Relaxed surfaces of TaFePd6 (P4/mmm)

Miller indices refer to the conventional cell with roughly a = 5.6 Å, c = 3.9 Å. A slab's termination, or an adsorbate's site, needn't be the most stable one. Unless it was free, the lattice is the bulk crystal's, which may come from another functional.

A (201) slab with H added as an adsorbate (8 Fe, 1 H, 48 Pd and 8 Ta atoms), relaxed in RPBE with the first 32 atoms held:
65
Lattice="11.1889 0 0 5.5638 9.7076 0 0 0 21.7711" pbc="T T F"
Pd 5.533 1.583 6.194
Pd 11.217 1.606 6.166
Pd 4.125 4.014 6.194
Pd 6.988 4.049 6.186
Pd 12.583 4.05 6.168
Pd 9.784 4.079 6.166
Pd 13.91 6.437 6.194
Pd 8.405 6.46 6.166
Pd 6.971 8.933 6.166
Pd 9.771 8.904 6.168
Pd 12.501 8.867 6.194
Pd 15.364 8.903 6.186
Ta 2.795 1.62 6.442
Fe 8.404 1.628 6.384
Fe 5.592 6.482 6.384
Ta 11.172 6.474 6.442
Fe 5.607 0.007 8.333
Ta 8.335 4.83 8.32
Fe 2.795 4.861 8.333
Ta 16.712 9.684 8.32
Pd 4.198 2.433 8.502
Pd 6.975 2.437 8.515
Pd 9.786 2.429 8.51
Pd 12.568 2.422 8.494
Pd 5.583 4.84 8.515
Pd 11.163 4.845 8.494
Pd 6.973 7.282 8.51
Pd 9.755 7.276 8.494
Pd 12.575 7.286 8.502
Pd 15.352 7.291 8.515
Pd 8.351 9.699 8.494
Pd 13.96 9.694 8.515
Pd 1.394 0.805 10.775
Pd 4.213 0.814 10.782
Pd 6.996 0.813 10.758
Pd 9.807 0.803 10.755
Pd 2.805 3.249 10.774
Pd 8.387 3.255 10.755
Pd 4.184 5.667 10.76
Pd 6.997 5.658 10.758
Pd 9.767 5.665 10.775
Pd 12.589 5.673 10.776
Pd 5.578 8.111 10.758
Pd 11.176 8.105 10.78
Fe 11.174 3.233 10.938
Ta 5.635 3.262 10.949
Fe 8.353 8.082 10.932
Ta 14.009 8.12 10.948
Ta 2.798 1.644 12.823
Ta 11.193 6.465 12.823
Fe 8.379 1.612 12.889
Fe 5.54 6.452 12.873
Pd 5.565 1.631 13.103
Pd 11.245 1.658 13.073
Pd 4.185 4.013 13.102
Pd 6.982 4.038 13.082
Pd 12.573 4.043 13.11
Pd 9.844 4.081 13.075
Pd 8.426 6.506 13.108
Pd 13.94 6.487 13.106
Pd 7.024 8.934 13.11
Pd 9.762 8.897 13.14
Pd 12.561 8.869 13.098
Pd 15.354 8.9 13.082
H 8.366 8.087 14.061

A (201) slab with H added as an adsorbate (8 Fe, 1 H, 48 Pd and 8 Ta atoms), relaxed in RPBE with the first 32 atoms held:
65
Lattice="11.1889 0 0 5.5638 9.7076 0 0 0 21.7711" pbc="T T F"
Pd 5.533 1.583 6.194
Pd 11.217 1.606 6.166
Pd 4.125 4.014 6.194
Pd 6.988 4.049 6.186
Pd 12.583 4.05 6.168
Pd 9.784 4.079 6.166
Pd 13.91 6.437 6.194
Pd 8.405 6.46 6.166
Pd 6.971 8.933 6.166
Pd 9.771 8.904 6.168
Pd 12.501 8.867 6.194
Pd 15.364 8.903 6.186
Ta 2.795 1.62 6.442
Fe 8.404 1.628 6.384
Fe 5.592 6.482 6.384
Ta 11.172 6.474 6.442
Fe 5.607 0.007 8.333
Ta 8.335 4.83 8.32
Fe 2.795 4.861 8.333
Ta 16.712 9.684 8.32
Pd 4.198 2.433 8.502
Pd 6.975 2.437 8.515
Pd 9.786 2.429 8.51
Pd 12.568 2.422 8.494
Pd 5.583 4.84 8.515
Pd 11.163 4.845 8.494
Pd 6.973 7.282 8.51
Pd 9.755 7.276 8.494
Pd 12.575 7.286 8.502
Pd 15.352 7.291 8.515
Pd 8.351 9.699 8.494
Pd 13.96 9.694 8.515
Pd 1.395 0.811 10.77
Pd 4.215 0.82 10.778
Pd 6.997 0.811 10.766
Pd 9.807 0.802 10.763
Pd 2.807 3.252 10.776
Pd 8.39 3.255 10.754
Pd 4.182 5.669 10.766
Pd 6.995 5.66 10.755
Pd 9.775 5.666 10.772
Pd 12.599 5.681 10.784
Pd 5.575 8.11 10.762
Pd 11.193 8.108 10.782
Fe 11.179 3.235 10.935
Ta 5.631 3.262 10.947
Fe 8.365 8.09 10.935
Ta 14.018 8.122 10.923
Ta 2.799 1.623 12.833
Ta 11.158 6.467 12.828
Fe 8.374 1.648 12.882
Fe 5.595 6.446 12.881
Pd 5.566 1.635 13.108
Pd 11.256 1.663 13.078
Pd 4.187 4.015 13.105
Pd 6.985 4.045 13.078
Pd 9.847 4.08 13.078
Pd 12.578 4.057 13.099
Pd 8.434 6.514 13.08
Pd 13.953 6.501 13.137
Pd 7.042 8.941 13.076
Pd 9.775 8.893 13.099
Pd 12.581 8.872 13.133
Pd 15.363 8.899 13.107
H 13.998 8.111 14.084

A (201) slab with OH added as an adsorbate (8 Fe, 1 H, 1 O, 48 Pd and 8 Ta atoms), relaxed in RPBE with the first 32 atoms held:
66
Lattice="11.1889 0 0 5.5638 9.7076 0 0 0 21.7711" pbc="T T F"
Pd 5.533 1.583 6.194
Pd 11.217 1.606 6.166
Pd 4.125 4.014 6.194
Pd 6.988 4.049 6.186
Pd 12.583 4.05 6.168
Pd 9.784 4.079 6.166
Pd 13.91 6.437 6.194
Pd 8.405 6.46 6.166
Pd 6.971 8.933 6.166
Pd 9.771 8.904 6.168
Pd 12.501 8.867 6.194
Pd 15.364 8.903 6.186
Ta 2.795 1.62 6.442
Fe 8.404 1.628 6.384
Fe 5.592 6.482 6.384
Ta 11.172 6.474 6.442
Fe 5.607 0.007 8.333
Ta 8.335 4.83 8.32
Fe 2.795 4.861 8.333
Ta 16.712 9.684 8.32
Pd 4.198 2.433 8.502
Pd 6.975 2.437 8.515
Pd 9.786 2.429 8.51
Pd 12.568 2.422 8.494
Pd 5.583 4.84 8.515
Pd 11.163 4.845 8.494
Pd 6.973 7.282 8.51
Pd 9.755 7.276 8.494
Pd 12.575 7.286 8.502
Pd 15.352 7.291 8.515
Pd 8.351 9.699 8.494
Pd 13.96 9.694 8.515
Pd 9.815 0.802 10.742
Pd 8.388 3.255 10.749
Pd 6.995 5.659 10.749
Pd 5.576 8.117 10.743
Pd 1.425 0.825 10.8
Pd 4.213 0.833 10.789
Pd 7.002 0.809 10.758
Pd 2.816 3.241 10.79
Pd 4.183 5.672 10.757
Pd 9.774 5.664 10.762
Pd 12.596 5.676 10.768
Pd 11.187 8.107 10.768
Fe 11.185 3.232 10.907
Ta 5.619 3.256 10.927
Fe 8.365 8.098 10.908
Ta 14.014 8.121 10.939
Ta 11.176 6.476 12.822
Fe 8.386 1.612 12.883
Fe 5.569 6.474 12.882
Pd 11.201 1.661 13.039
Pd 7.011 8.894 13.041
Ta 2.792 1.618 13.109
Pd 5.6 1.638 13.074
Pd 4.206 4.045 13.074
Pd 6.992 4.052 13.068
Pd 9.833 4.086 13.065
Pd 12.557 4.069 13.063
Pd 8.436 6.5 13.064
Pd 13.943 6.496 13.097
Pd 9.772 8.874 13.063
Pd 12.567 8.866 13.098
Pd 15.352 8.897 13.078
O 2.769 1.623 15.013
H 2.125 1.308 15.666

A (201) slab (8 Fe, 48 Pd and 8 Ta atoms), relaxed in RPBE with the first 32 atoms held:
64
Lattice="11.1889 0 0 5.5638 9.7076 0 0 0 21.7711" pbc="T T F"
Pd 5.533 1.583 6.194
Pd 11.217 1.606 6.166
Pd 4.125 4.014 6.194
Pd 6.988 4.049 6.186
Pd 12.583 4.05 6.168
Pd 9.784 4.079 6.166
Pd 13.91 6.437 6.194
Pd 8.405 6.46 6.166
Pd 6.971 8.933 6.166
Pd 9.771 8.904 6.168
Pd 12.501 8.867 6.194
Pd 15.364 8.903 6.186
Ta 2.795 1.62 6.442
Fe 8.404 1.628 6.384
Fe 5.592 6.482 6.384
Ta 11.172 6.474 6.442
Fe 5.607 0.007 8.333
Ta 8.335 4.83 8.32
Fe 2.795 4.861 8.333
Ta 16.712 9.684 8.32
Pd 4.198 2.433 8.502
Pd 6.975 2.437 8.515
Pd 9.786 2.429 8.51
Pd 12.568 2.422 8.494
Pd 5.583 4.84 8.515
Pd 11.163 4.845 8.494
Pd 6.973 7.282 8.51
Pd 9.755 7.276 8.494
Pd 12.575 7.286 8.502
Pd 15.352 7.291 8.515
Pd 8.351 9.699 8.494
Pd 13.96 9.694 8.515
Pd 1.396 0.809 10.771
Pd 4.217 0.822 10.778
Pd 6.998 0.813 10.763
Pd 9.809 0.805 10.757
Pd 2.811 3.25 10.778
Pd 8.39 3.257 10.757
Pd 4.185 5.667 10.763
Pd 6.998 5.66 10.757
Pd 9.774 5.663 10.773
Pd 12.593 5.672 10.779
Pd 5.576 8.11 10.757
Pd 11.183 8.105 10.779
Fe 11.177 3.234 10.946
Fe 8.364 8.089 10.945
Ta 5.636 3.266 10.953
Ta 14.012 8.119 10.95
Ta 2.799 1.622 12.831
Ta 11.177 6.476 12.831
Fe 8.382 1.614 12.884
Fe 5.567 6.469 12.884
Pd 5.568 1.637 13.108
Pd 11.251 1.658 13.084
Pd 4.189 4.017 13.108
Pd 6.985 4.048 13.086
Pd 12.582 4.039 13.107
Pd 9.85 4.082 13.087
Pd 8.44 6.516 13.087
Pd 13.941 6.488 13.111
Pd 7.033 8.936 13.084
Pd 9.761 8.908 13.107
Pd 12.561 8.869 13.111
Pd 15.358 8.899 13.087

A (201) slab (8 Fe, 48 Pd and 8 Ta atoms), relaxed in r2SCAN:
64
Lattice="11.0143 0 0 5.4784 9.5552 0 0 0 21.6587" pbc="T T F"
Pd 4.138 2.397 7.44
Pd 6.894 2.425 7.42
Pd 9.65 2.4 7.424
Pd 5.533 4.775 7.42
Pd 6.882 7.178 7.424
Pd 12.384 7.175 7.44
Pd 15.141 7.203 7.42
Pd 13.779 9.552 7.42
Pd 12.341 2.37 7.452
Pd 10.962 4.75 7.452
Pd 9.573 7.148 7.452
Pd 8.194 9.527 7.452
Fe 5.528 0.012 7.62
Fe 2.76 4.79 7.62
Ta 0.015 0.009 7.668
Ta 8.261 4.786 7.668
Ta 5.465 3.166 9.539
Ta 13.712 7.944 9.539
Fe 11.025 3.197 9.558
Fe 8.257 7.975 9.558
Pd 1.392 0.806 9.714
Pd 4.125 0.808 9.727
Pd 6.893 0.803 9.722
Pd 9.634 0.799 9.707
Pd 2.753 3.177 9.727
Pd 8.253 3.182 9.707
Pd 4.125 5.581 9.722
Pd 6.866 5.577 9.707
Pd 9.638 5.584 9.714
Pd 12.371 5.585 9.727
Pd 5.485 7.96 9.707
Pd 10.999 7.954 9.727
Pd 5.522 1.617 11.931
Pd 4.15 3.986 11.931
Pd 6.883 3.988 11.944
Pd 12.396 3.991 11.936
Pd 13.769 6.395 11.931
Pd 9.628 8.769 11.936
Pd 12.396 8.764 11.931
Pd 15.13 8.766 11.944
Pd 11.036 1.612 11.951
Pd 9.656 3.995 11.951
Pd 8.268 6.39 11.951
Pd 6.888 8.772 11.951
Ta 2.81 1.628 12.119
Fe 8.264 1.597 12.101
Fe 5.496 6.375 12.101
Ta 11.056 6.405 12.119
Ta 0.014 0.008 13.991
Fe 5.515 0.004 14.039
Fe 2.747 4.782 14.039
Ta 8.26 4.786 13.991
Pd 2.742 0.02 14.239
Pd 8.327 0.045 14.207
Pd 1.381 2.369 14.239
Pd 4.137 2.397 14.219
Pd 6.948 2.424 14.207
Pd 9.64 2.394 14.235
Pd 5.559 4.822 14.207
Pd 10.988 4.797 14.239
Pd 9.627 7.147 14.239
Pd 4.18 7.202 14.207
Pd 6.872 7.172 14.235
Pd 12.383 7.174 14.219

A (201) slab with CO added as an adsorbate (1 C, 8 Fe, 1 O, 48 Pd and 8 Ta atoms, net moment 0.7 μB), relaxed in r2SCAN with the first 32 atoms held:
66
Lattice="11.0143 0 0 5.4784 9.5552 0 0 0 21.6587" pbc="T T F"
Pd 4.138 2.397 6.19
Pd 6.894 2.425 6.17
Pd 9.65 2.4 6.174
Pd 12.341 2.37 6.202
Pd 10.962 4.75 6.202
Pd 5.533 4.775 6.17
Pd 9.573 7.148 6.202
Pd 6.882 7.178 6.174
Pd 12.384 7.175 6.19
Pd 15.141 7.203 6.17
Pd 8.194 9.527 6.202
Pd 13.779 9.552 6.17
Ta 0.015 0.009 6.418
Fe 5.528 0.012 6.37
Fe 2.76 4.79 6.37
Ta 8.261 4.786 6.418
Ta 5.465 3.166 8.289
Fe 11.025 3.197 8.308
Ta 13.712 7.944 8.289
Fe 8.257 7.975 8.308
Pd 1.392 0.806 8.464
Pd 4.125 0.808 8.477
Pd 6.893 0.803 8.472
Pd 9.634 0.799 8.457
Pd 2.753 3.177 8.477
Pd 8.253 3.182 8.457
Pd 4.125 5.581 8.472
Pd 6.866 5.577 8.457
Pd 9.638 5.584 8.464
Pd 12.371 5.585 8.477
Pd 5.485 7.96 8.457
Pd 10.999 7.954 8.477
Pd 5.512 1.606 10.687
Pd 11.026 1.605 10.702
Pd 4.146 3.98 10.682
Pd 6.875 3.984 10.696
Pd 9.646 3.988 10.701
Pd 12.385 3.984 10.679
Pd 8.279 6.384 10.72
Pd 13.762 6.394 10.682
Pd 6.889 8.783 10.719
Pd 9.607 8.756 10.656
Pd 12.382 8.76 10.687
Pd 15.123 8.759 10.696
Fe 5.487 6.369 10.846
Ta 2.803 1.632 10.85
Fe 8.245 1.585 10.853
Ta 11.056 6.397 10.851
Ta 8.239 4.766 12.751
Fe 13.742 4.771 12.784
Ta 16.48 9.553 12.751
Fe 10.968 9.544 12.856
Pd 8.302 0.033 12.96
Pd 1.366 2.352 12.977
Pd 4.104 2.418 12.965
Pd 6.927 2.407 12.96
Pd 9.62 2.382 12.983
Pd 5.544 4.812 12.957
Pd 10.965 4.792 12.976
Pd 9.597 7.147 13.041
Pd 12.385 7.134 12.965
Pd 4.164 7.193 12.957
Pd 6.844 7.155 12.977
Pd 8.207 9.547 13.041
C 9.853 8.906 14.376
O 9.752 8.844 15.54
